Relaxed structures: P63/mmc Ti3AlC2(0001) on P-4m2 InGaP2(100) [zincblende (110)]

11 cells of Ti3AlC2(0001) on 4 of InGaP2(100), with [5-4-10] along [010]; the film is strained by +4.5% and −2.8% in the plane and −0.2% along its normal. The learned potential PET-MAD placed the film on the substrate, for up to three pairs of terminations. DFT then relaxed up to 6 Å on each side of the interface, with the rest of the substrate held and the rest of the film rigid, and the same atoms of each slab alone.

The interface (22 Al, 44 C, 24 Ga, 24 In, 48 P and 66 Ti atoms), relaxed in r2SCAN+rVV10:
228
Lattice="7.9693 0 0 0 11.4185 0 0 0 53.76" pbc="T T F"
P 1.987 3.951 6.677
P 5.971 3.951 6.677
P 1.987 9.66 6.677
P 5.971 9.66 6.677
In 3.978 5.305 7.243
In 7.963 5.305 7.243
In 3.978 11.014 7.243
In 7.963 11.014 7.243
P 0.001 1.534 8.816
P 3.986 1.534 8.816
Ga 1.994 2.845 8.787
Ga 5.979 2.845 8.787
P 0.001 7.243 8.816
P 3.986 7.243 8.816
Ga 1.994 8.554 8.787
Ga 5.979 8.554 8.787
P 1.992 4.134 10.816
P 5.976 4.134 10.816
In 0.001 5.697 10.849
In 3.986 5.697 10.849
P 1.992 9.843 10.816
P 5.976 9.843 10.816
In 0.001 11.406 10.849
In 3.986 11.406 10.849
P 0 1.548 12.817
P 3.985 1.548 12.817
Ga 1.992 2.855 12.817
Ga 5.977 2.855 12.817
P 0 7.257 12.817
P 3.985 7.257 12.817
Ga 1.992 8.564 12.817
Ga 5.977 8.564 12.817
In 0 0 14.81
In 3.985 0 14.81
P 1.992 4.161 14.81
P 5.977 4.161 14.81
In 0 5.709 14.81
In 3.985 5.709 14.81
P 1.992 9.87 14.81
P 5.977 9.87 14.81
P 0 1.548 16.802
P 3.985 1.548 16.802
Ga 1.992 2.855 16.802
Ga 5.977 2.855 16.802
P 0 7.257 16.802
P 3.985 7.257 16.802
Ga 1.992 8.564 16.802
Ga 5.977 8.564 16.802
In 0 0 18.794
In 3.985 0 18.794
P 1.992 4.161 18.794
P 5.977 4.161 18.794
In 0 5.709 18.794
In 3.985 5.709 18.794
P 1.992 9.87 18.794
P 5.977 9.87 18.794
P 0 1.548 20.787
P 3.985 1.548 20.787
Ga 1.992 2.855 20.787
Ga 5.977 2.855 20.787
P 0 7.257 20.787
P 3.985 7.257 20.787
Ga 1.992 8.564 20.787
Ga 5.977 8.564 20.787
In 0 0 22.779
In 3.985 0 22.779
P 1.992 4.161 22.779
P 5.977 4.161 22.779
In 0 5.709 22.779
In 3.985 5.709 22.779
P 1.992 9.87 22.779
P 5.977 9.87 22.779
Ga 2.03 2.839 24.737
P 7.927 7.323 24.744
Ga 2.025 8.501 24.708
Ga 5.89 8.563 24.732
P 0.038 1.527 24.832
P 4.013 1.557 24.815
Ga 6.022 2.856 24.783
P 3.993 7.175 24.815
P 2.043 4.273 26.599
P 5.813 9.92 26.643
In 0.044 5.815 26.727
P 2.003 9.771 26.659
In 7.935 11.26 26.728
P 6.117 4.109 26.804
In 3.828 0.122 26.907
In 4.113 5.685 26.91
Ga 1.685 3.498 28.744
Ga 6.846 3.115 28.84
Ga 2.2 8.838 28.79
Ga 5.823 9.126 28.834
P 4.279 7.18 28.994
P 3.026 1.234 29.094
P 0.338 6.654 29.099
P 7.762 0.197 29.197
Ti 4.657 0.71 30.919
Ti 0.326 4.889 30.937
Ti 3.213 5.921 30.928
Ti 6.152 6.994 30.891
Ti 3.954 9.011 30.941
Ti 1.754 11.14 30.866
Ti 7.54 1.781 30.995
Ti 2.528 2.779 31.012
Ti 5.402 3.831 30.999
Ti 0.985 7.999 31.006
Ti 6.84 10.141 30.991
C 1.306 1.421 32.014
C 4.223 2.441 32.027
C 2.011 4.533 32.028
C 4.922 5.591 31.977
C 2.742 7.633 31.994
C 5.636 8.665 32.026
C 0.575 9.746 32.012
C 3.48 10.762 31.969
C 6.376 0.398 32.057
C 7.079 3.523 32.054
C 7.808 6.603 32.071
Ti 0.105 0.04 33.315
Ti 2.992 1.05 33.306
Ti 5.887 2.102 33.321
Ti 0.819 3.151 33.314
Ti 3.711 4.192 33.315
Ti 6.609 5.243 33.297
Ti 1.538 6.255 33.308
Ti 4.442 7.302 33.294
Ti 7.326 8.34 33.313
Ti 2.265 9.39 33.296
Ti 5.155 10.41 33.304
C 4.676 0.718 34.597
C 7.577 1.762 34.603
C 2.505 2.797 34.596
C 5.4 3.838 34.602
C 0.326 4.873 34.603
C 3.229 5.912 34.593
C 6.12 6.95 34.599
C 1.055 7.99 34.599
C 3.95 9.025 34.595
C 6.849 10.061 34.597
C 1.782 11.099 34.592
Ti 6.385 0.373 35.664
Ti 1.314 1.411 35.664
Ti 4.212 2.449 35.664
Ti 7.11 3.487 35.664
Ti 2.038 4.525 35.664
Ti 4.936 5.563 35.664
Ti 7.834 6.601 35.664
Ti 2.763 7.639 35.664
Ti 5.661 8.678 35.664
Ti 0.589 9.716 35.664
Ti 3.487 10.754 35.664
Al 0.12 0.03 37.945
Al 3.018 1.068 37.945
Al 5.915 2.106 37.945
Al 0.844 3.144 37.945
Al 3.742 4.182 37.945
Al 6.64 5.22 37.945
Al 1.569 6.258 37.945
Al 4.466 7.296 37.945
Al 7.364 8.334 37.945
Al 2.293 9.372 37.945
Al 5.191 10.41 37.945
Ti 6.387 0.372 40.228
Ti 1.315 1.41 40.228
Ti 4.213 2.448 40.228
Ti 7.111 3.486 40.228
Ti 2.04 4.524 40.228
Ti 4.938 5.563 40.228
Ti 7.836 6.601 40.228
Ti 2.764 7.639 40.228
Ti 5.662 8.677 40.228
Ti 0.591 9.715 40.228
Ti 3.489 10.753 40.228
C 4.682 0.718 41.295
C 7.58 1.756 41.295
C 2.509 2.794 41.295
C 5.407 3.832 41.295
C 0.336 4.87 41.295
C 3.233 5.908 41.295
C 6.131 6.946 41.295
C 1.06 7.984 41.295
C 3.958 9.022 41.295
C 6.856 10.06 41.295
C 1.784 11.098 41.295
Ti 0.09 0.027 42.58
Ti 2.988 1.065 42.58
Ti 5.886 2.103 42.58
Ti 0.815 3.141 42.58
Ti 3.712 4.179 42.58
Ti 6.61 5.217 42.58
Ti 1.539 6.255 42.58
Ti 4.437 7.293 42.58
Ti 7.335 8.331 42.58
Ti 2.264 9.37 42.58
Ti 5.161 10.408 42.58
C 6.369 0.377 43.865
C 1.298 1.415 43.865
C 4.196 2.453 43.865
C 7.093 3.491 43.865
C 2.022 4.529 43.865
C 4.92 5.567 43.865
C 7.818 6.605 43.865
C 2.747 7.643 43.865
C 5.644 8.681 43.865
C 0.573 9.719 43.865
C 3.471 10.757 43.865
Ti 4.666 0.723 44.938
Ti 7.564 1.761 44.938
Ti 2.493 2.799 44.938
Ti 5.391 3.837 44.938
Ti 0.319 4.875 44.938
Ti 3.217 5.913 44.938
Ti 6.115 6.951 44.938
Ti 1.044 7.989 44.938
Ti 3.942 9.027 44.938
Ti 6.84 10.065 44.938
Ti 1.768 11.103 44.938
Al 0.037 0.022 47.173
Al 2.935 1.06 47.173
Al 5.833 2.098 47.173
Al 0.761 3.136 47.173
Al 3.659 4.174 47.173
Al 6.557 5.212 47.173
Al 1.486 6.25 47.173
Al 4.384 7.288 47.173
Al 7.282 8.326 47.173
Al 2.21 9.364 47.173
Al 5.108 10.402 47.173

The strained slab of P63/mmc Ti3AlC2(0001) alone (22 Al, 44 C and 66 Ti atoms), relaxed in r2SCAN+rVV10:
132
Lattice="7.9693 0 0 0 11.4185 0 0 0 30.24" pbc="T T F"
Ti 1.959 0.161 7.024
Ti 4.857 1.199 7.025
Ti 7.755 2.238 7.026
Ti 2.683 3.276 7.024
Ti 5.581 4.314 7.026
Ti 0.511 5.352 7.023
Ti 3.407 6.39 7.023
Ti 6.307 7.427 7.024
Ti 1.235 8.465 7.023
Ti 4.133 9.503 7.025
Ti 7.032 10.541 7.024
C 6.575 0.848 8.028
C 1.503 1.886 8.029
C 4.401 2.925 8.029
C 7.3 3.964 8.029
C 2.228 5.001 8.031
C 5.125 6.04 8.029
C 0.054 7.077 8.03
C 2.952 8.115 8.03
C 5.85 9.153 8.03
C 0.779 10.19 8.03
C 3.676 11.229 8.03
Ti 0.291 0.498 9.362
Ti 3.189 1.536 9.362
Ti 6.087 2.574 9.361
Ti 1.016 3.612 9.362
Ti 3.914 4.65 9.362
Ti 6.812 5.688 9.362
Ti 1.74 6.726 9.362
Ti 4.638 7.764 9.362
Ti 7.536 8.802 9.362
Ti 2.465 9.84 9.362
Ti 5.363 10.878 9.361
C 1.98 0.15 10.635
C 4.878 1.188 10.635
C 7.776 2.226 10.635
C 2.705 3.264 10.635
C 5.603 4.302 10.635
C 0.532 5.34 10.635
C 3.43 6.378 10.635
C 6.328 7.416 10.635
C 1.256 8.454 10.636
C 4.154 9.492 10.635
C 7.052 10.53 10.635
Ti 6.589 0.841 11.702
Ti 1.518 1.879 11.702
Ti 4.415 2.917 11.702
Ti 7.313 3.955 11.702
Ti 2.242 4.993 11.702
Ti 5.14 6.031 11.702
Ti 0.069 7.069 11.702
Ti 2.966 8.107 11.702
Ti 5.864 9.145 11.702
Ti 0.793 10.183 11.702
Ti 3.691 11.221 11.702
Al 0.323 0.498 13.983
Al 3.221 1.536 13.983
Al 6.119 2.574 13.983
Al 1.048 3.612 13.983
Al 3.946 4.65 13.983
Al 6.844 5.688 13.983
Al 1.772 6.726 13.983
Al 4.67 7.764 13.983
Al 7.568 8.802 13.983
Al 2.497 9.84 13.983
Al 5.395 10.878 13.983
Ti 6.59 0.84 16.265
Ti 1.519 1.878 16.265
Ti 4.417 2.916 16.265
Ti 7.315 3.954 16.265
Ti 2.243 4.992 16.265
Ti 5.141 6.03 16.265
Ti 0.07 7.068 16.265
Ti 2.968 8.107 16.265
Ti 5.866 9.145 16.265
Ti 0.794 10.182 16.265
Ti 3.692 11.221 16.265
C 1.988 0.147 17.332
C 4.886 1.185 17.332
C 7.784 2.223 17.332
C 2.712 3.261 17.332
C 5.611 4.3 17.332
C 0.539 5.338 17.332
C 3.437 6.376 17.332
C 6.335 7.414 17.332
C 1.264 8.452 17.332
C 4.162 9.49 17.332
C 7.059 10.528 17.332
Ti 0.294 0.495 18.618
Ti 3.192 1.533 18.618
Ti 6.09 2.571 18.618
Ti 1.018 3.609 18.618
Ti 3.916 4.647 18.618
Ti 6.814 5.685 18.618
Ti 1.743 6.723 18.618
Ti 4.641 7.761 18.618
Ti 7.538 8.799 18.618
Ti 2.467 9.837 18.618
Ti 5.365 10.875 18.618
C 6.573 0.845 19.902
C 1.501 1.883 19.902
C 4.399 2.921 19.902
C 7.297 3.959 19.902
C 2.226 4.997 19.902
C 5.124 6.035 19.902
C 0.052 7.073 19.902
C 2.95 8.111 19.902
C 5.848 9.149 19.902
C 0.777 10.187 19.902
C 3.675 11.225 19.902
Ti 1.972 0.153 20.976
Ti 4.87 1.191 20.976
Ti 7.768 2.229 20.976
Ti 2.696 3.267 20.976
Ti 5.594 4.305 20.976
Ti 0.523 5.343 20.976
Ti 3.421 6.381 20.976
Ti 6.319 7.419 20.976
Ti 1.248 8.457 20.976
Ti 4.145 9.495 20.976
Ti 7.043 10.533 20.976
Al 0.241 0.49 23.21
Al 3.138 1.528 23.21
Al 6.036 2.566 23.21
Al 0.965 3.604 23.21
Al 3.863 4.642 23.21
Al 6.761 5.68 23.21
Al 1.689 6.718 23.21
Al 4.587 7.756 23.21
Al 7.485 8.794 23.21
Al 2.414 9.832 23.21
Al 5.312 10.87 23.21

The interface (22 Al, 44 C, 24 Ga, 24 In, 48 P and 66 Ti atoms), relaxed in r2SCAN+rVV10:
228
Lattice="7.9693 0 0 0 11.4185 0 0 0 53.76" pbc="T T F"
P 3.98 1.449 6.579
P 7.965 1.449 6.579
P 3.98 7.159 6.579
P 7.965 7.159 6.579
Ga 1.989 2.497 7.274
Ga 5.973 2.497 7.274
Ga 1.989 8.206 7.274
Ga 5.973 8.206 7.274
In 0.002 0.016 8.716
In 3.986 0.016 8.716
In 0.002 5.725 8.716
In 3.986 5.725 8.716
P 1.992 4.179 8.891
P 5.977 4.179 8.891
P 1.992 9.888 8.891
P 5.977 9.888 8.891
P 0.002 1.523 10.8
P 3.986 1.523 10.8
P 0.002 7.232 10.8
P 3.986 7.232 10.8
Ga 1.995 2.837 10.864
Ga 5.979 2.837 10.864
Ga 1.995 8.547 10.864
Ga 5.979 8.547 10.864
In 0 0 12.823
In 3.985 0 12.823
P 1.992 4.161 12.823
P 5.977 4.161 12.823
In 0 5.709 12.823
In 3.985 5.709 12.823
P 1.992 9.87 12.823
P 5.977 9.87 12.823
P 0 1.548 14.815
P 3.985 1.548 14.815
Ga 1.992 2.855 14.815
Ga 5.977 2.855 14.815
P 0 7.257 14.815
P 3.985 7.257 14.815
Ga 1.992 8.564 14.815
Ga 5.977 8.564 14.815
In 0 0 16.808
In 3.985 0 16.808
P 1.992 4.161 16.808
P 5.977 4.161 16.808
In 0 5.709 16.808
In 3.985 5.709 16.808
P 1.992 9.87 16.808
P 5.977 9.87 16.808
P 0 1.548 18.8
P 3.985 1.548 18.8
Ga 1.992 2.855 18.8
Ga 5.977 2.855 18.8
P 0 7.257 18.8
P 3.985 7.257 18.8
Ga 1.992 8.564 18.8
Ga 5.977 8.564 18.8
In 0 0 20.792
In 3.985 0 20.792
P 1.992 4.161 20.792
P 5.977 4.161 20.792
In 0 5.709 20.792
In 3.985 5.709 20.792
P 1.992 9.87 20.792
P 5.977 9.87 20.792
P 0 1.548 22.785
P 3.985 1.548 22.785
Ga 1.992 2.855 22.785
Ga 5.977 2.855 22.785
P 0 7.257 22.785
P 3.985 7.257 22.785
Ga 1.992 8.564 22.785
Ga 5.977 8.564 22.785
In 4.046 5.616 24.684
In 7.961 5.716 24.733
P 6.057 4.121 24.777
P 1.989 4.192 24.771
P 5.967 9.873 24.82
In 0.018 11.405 24.79
In 3.972 11.378 24.75
P 1.985 9.817 24.875
P 4.139 1.708 26.559
P 3.916 7.134 26.646
P 7.747 7.292 26.666
P 0.178 1.497 26.809
Ga 2.102 2.915 26.778
Ga 6.185 2.888 26.834
Ga 1.887 8.358 26.842
Ga 5.736 8.646 26.886
In 0.949 0.161 28.829
In 4.04 0.771 28.799
In 4.138 5.917 28.794
In 7.847 6.065 28.808
P 6.247 3.93 29.032
P 2.245 3.596 29.11
P 5.178 9.531 29.126
P 1.872 8.557 29.242
Ti 5.237 2.796 31.04
Ti 0.189 3.873 30.981
Ti 5.982 5.894 31.05
Ti 3.792 8.049 30.96
Ti 6.689 9.013 31.019
Ti 7.399 0.722 31.126
Ti 2.333 1.796 31.054
Ti 3.007 4.87 31.1
Ti 0.923 7.051 31.105
Ti 1.589 10.082 31.104
Ti 4.553 11.071 31.116
C 4.03 1.415 32.134
C 6.941 2.481 32.089
C 4.766 4.526 32.093
C 7.67 5.563 32.121
C 2.612 6.634 32.11
C 5.508 7.647 32.069
C 3.327 9.729 32.115
C 6.239 10.74 32.137
C 1.129 0.418 32.158
C 1.855 3.496 32.16
C 0.439 8.707 32.162
Ti 2.842 0.044 33.413
Ti 5.727 1.078 33.427
Ti 0.662 2.133 33.406
Ti 3.562 3.147 33.413
Ti 6.468 4.195 33.398
Ti 1.381 5.232 33.414
Ti 4.292 6.277 33.393
Ti 7.182 7.297 33.407
Ti 2.136 8.349 33.42
Ti 5.019 9.358 33.41
Ti 7.911 10.412 33.429
C 7.422 0.729 34.708
C 2.35 1.765 34.706
C 5.252 2.805 34.695
C 0.175 3.842 34.7
C 3.08 4.881 34.699
C 5.975 5.917 34.697
C 0.905 6.954 34.7
C 3.807 7.99 34.694
C 6.7 9.027 34.7
C 1.631 10.07 34.709
C 4.527 11.105 34.7
Ti 1.164 0.379 35.767
Ti 4.062 1.417 35.767
Ti 6.96 2.455 35.767
Ti 1.889 3.493 35.767
Ti 4.787 4.531 35.767
Ti 7.684 5.569 35.767
Ti 2.613 6.607 35.767
Ti 5.511 7.645 35.767
Ti 0.44 8.683 35.767
Ti 3.338 9.721 35.767
Ti 6.236 10.759 35.767
Al 2.868 0.036 38.048
Al 5.766 1.074 38.048
Al 0.694 2.112 38.048
Al 3.592 3.15 38.048
Al 6.49 4.188 38.048
Al 1.419 5.226 38.048
Al 4.317 6.264 38.048
Al 7.215 7.302 38.048
Al 2.143 8.34 38.048
Al 5.041 9.378 38.048
Al 7.939 10.416 38.048
Ti 1.166 0.378 40.33
Ti 4.064 1.416 40.33
Ti 6.962 2.454 40.33
Ti 1.89 3.492 40.33
Ti 4.788 4.53 40.33
Ti 7.686 5.568 40.33
Ti 2.615 6.606 40.33
Ti 5.513 7.644 40.33
Ti 0.441 8.682 40.33
Ti 3.339 9.72 40.33
Ti 6.237 10.758 40.33
C 7.431 0.723 41.397
C 2.359 1.761 41.397
C 5.257 2.799 41.397
C 0.186 3.837 41.397
C 3.084 4.875 41.397
C 5.982 5.913 41.397
C 0.91 6.952 41.397
C 3.808 7.99 41.397
C 6.706 9.028 41.397
C 1.635 10.066 41.397
C 4.533 11.104 41.397
Ti 2.838 0.033 42.683
Ti 5.736 1.071 42.683
Ti 0.665 2.109 42.683
Ti 3.563 3.147 42.683
Ti 6.461 4.185 42.683
Ti 1.389 5.223 42.683
Ti 4.287 6.261 42.683
Ti 7.185 7.299 42.683
Ti 2.114 8.337 42.683
Ti 5.012 9.375 42.683
Ti 7.91 10.413 42.683
C 1.148 0.383 43.968
C 4.046 1.421 43.968
C 6.944 2.459 43.968
C 1.872 3.497 43.968
C 4.77 4.535 43.968
C 7.668 5.573 43.968
C 2.597 6.611 43.968
C 5.495 7.649 43.968
C 0.424 8.687 43.968
C 3.321 9.725 43.968
C 6.219 10.763 43.968
Ti 7.415 0.729 45.041
Ti 2.343 1.767 45.041
Ti 5.241 2.805 45.041
Ti 0.17 3.843 45.041
Ti 3.068 4.881 45.041
Ti 5.966 5.919 45.041
Ti 0.894 6.957 45.041
Ti 3.792 7.995 45.041
Ti 6.69 9.033 45.041
Ti 1.619 10.071 45.041
Ti 4.517 11.109 45.041
Al 2.785 0.028 47.276
Al 5.683 1.066 47.276
Al 0.612 2.104 47.276
Al 3.51 3.142 47.276
Al 6.407 4.18 47.276
Al 1.336 5.218 47.276
Al 4.234 6.256 47.276
Al 7.132 7.294 47.276
Al 2.061 8.332 47.276
Al 4.959 9.37 47.276
Al 7.857 10.408 47.276
